Relaxed point defects in Co6AlGe (Fm-3m)

Each is one defect in a periodic cell, named by the atoms that it adds and removes. Nearby atoms may have rearranged, and its site needn't be the most stable one. Unless it was free, the lattice is the bulk crystal's, which may come from another functional.

One interstitial H atom (Al8Co48Ge8H, net moment 72.6 μB), relaxed in r2SCAN with the lattice free:
65
Lattice="7.1786 0 -7.1786 -7.1786 -7.1786 0 0 7.1786 -7.1786" pbc="T T T"
Co 1.78 1.78 -14.337
Al 3.573 3.579 -14.334
Co 5.372 5.371 -14.337
Al 7.167 7.163 -14.338
Co 1.783 -0.016 -12.544
Co -0.01 1.78 -12.546
Co 3.576 1.78 -12.542
Co 1.783 3.576 -12.544
Co 5.372 3.576 -12.542
Co 3.576 5.369 -12.544
Co 7.168 5.369 -12.544
Co 5.372 7.162 -12.546
Co 1.783 -1.81 -10.75
Ge -0.004 -0.022 -10.757
Co 1.785 1.78 -10.751
Al -0.008 3.579 -10.754
Ge 3.576 3.575 -10.75
Co 1.783 5.369 -10.751
Co 5.372 5.367 -10.751
Al 3.573 7.159 -10.754
Al 3.577 -0.015 -10.749
Co 5.372 1.78 -10.749
Al 7.167 3.575 -10.749
Co 1.78 -3.603 -8.954
Co -0.01 -1.812 -8.954
Co 3.576 -1.807 -8.954
Co -1.807 -0.06 -8.955
Co 1.785 -0.017 -8.954
Co 5.372 -0.015 -8.955
H -1.807 1.78 -8.955
Co 0.033 1.78 -8.955
Co 3.578 1.78 -8.955
Co 7.166 1.78 -8.955
Co 1.785 3.576 -8.955
Co 5.372 3.574 -8.955
Co -0.01 5.371 -8.955
Co 3.576 5.367 -8.955
Co 1.78 7.162 -8.955
Ge -0.011 -3.603 -7.159
Co -1.806 -1.812 -7.158
Co 1.783 -1.81 -7.159
Ge -3.609 -0.022 -7.152
Al -0.008 -0.019 -7.155
Ge 3.576 -0.016 -7.159
Co 1.785 1.779 -7.158
Co 5.372 1.78 -7.16
Ge -0.004 3.582 -7.152
Al 3.577 3.575 -7.16
Co 1.783 5.369 -7.159
Co -1.807 1.78 -7.115
Co -1.806 -3.603 -5.368
Co -3.603 -1.81 -5.365
Co -0.011 -1.81 -5.365
Co -1.806 -0.017 -5.363
Co 1.783 -0.016 -5.365
Co -0.01 1.779 -5.363
Co 3.576 1.779 -5.368
Co 1.783 3.576 -5.365
Co -1.807 -5.399 -3.616
Ge -3.609 -3.597 -3.578
Co -1.806 -1.807 -3.572
Ge -0.011 -0.016 -3.571
Co 1.78 1.779 -3.572
Co -3.646 -5.399 -1.776
Co -1.807 -3.559 -1.776
